Relaxed surfaces of ZrC4Al4 (P-3m1)

Miller indices refer to the conventional cell with roughly a = 3.3 Å, c = 11.0 Å. A slab's termination, or an adsorbate's site, needn't be the most stable one. Unless it was free, the lattice is the bulk crystal's, which may come from another functional.

A (0001) slab (4 Al, 4 C and 1 Zr atoms), relaxed in RPBE:
9
Lattice="3.3777 0 0 -1.6889 2.9252 0 0 0 24.1962" pbc="T T F"
Al 1.689 0.975 7.604
C 0 1.95 7.794
Al 0 1.95 9.778
C 1.689 0.975 10.712
Zr 0 0 12.098
C 0 1.95 13.484
Al 1.689 0.975 14.418
C 1.689 0.975 16.402
Al 0 1.95 16.592

A (0001) slab with N added as an adsorbate (12 Al, 12 C, 1 N and 3 Zr atoms), relaxed in RPBE with the first 15 atoms held:
28
Lattice="0 5.8504 0 -5.0666 2.9252 0 0 0 24.1962" pbc="T T F"
Al -1.689 0.975 6.354
Al -3.378 3.9 6.354
Al 0 3.9 6.354
C -3.378 1.95 6.544
C 0 1.95 6.544
C -1.689 4.875 6.544
Al -3.378 1.95 8.528
Al 0 1.95 8.528
Al -1.689 4.875 8.528
C -1.689 0.975 9.462
C -3.378 3.9 9.462
C 0 3.9 9.462
Zr 0 0 10.848
Zr -1.689 2.925 10.848
Zr -3.378 5.85 10.848
C -3.369 1.956 12.249
C -1.69 4.865 12.249
C -0.004 1.953 12.345
Al -3.369 3.895 13.11
Al -1.733 6.788 13.17
Al -5.056 6.883 13.17
C -3.481 3.96 15.075
C -0.009 3.959 15.173
C -1.744 6.804 15.173
Al -0.17 2.048 15.254
Al -1.656 4.905 15.554
Al -3.387 7.758 15.554
N -2.924 3.638 16.324

A (0001) slab with N added as an adsorbate (12 Al, 12 C, 1 N and 3 Zr atoms), relaxed in RPBE with the first 15 atoms held:
28
Lattice="0 5.8504 0 -5.0666 2.9252 0 0 0 24.1962" pbc="T T F"
Al -1.689 0.975 6.354
Al -3.378 3.9 6.354
Al 0 3.9 6.354
C -3.378 1.95 6.544
C 0 1.95 6.544
C -1.689 4.875 6.544
Al -3.378 1.95 8.528
Al 0 1.95 8.528
Al -1.689 4.875 8.528
C -1.689 0.975 9.462
C -3.378 3.9 9.462
C 0 3.9 9.462
Zr 0 0 10.848
Zr -1.689 2.925 10.848
Zr -3.378 5.85 10.848
C -0.009 1.955 12.25
C -1.68 4.88 12.247
C -3.378 7.79 12.247
Al -3.376 3.899 13.041
Al -0.002 3.903 13.229
Al -1.692 6.826 13.229
C -3.39 3.907 14.903
C -1.698 0.981 15.273
C -0.01 3.906 15.273
Al -0.025 1.964 15.566
Al -1.684 4.89 15.574
Al -3.388 7.789 15.574
N -3.374 3.898 16.33
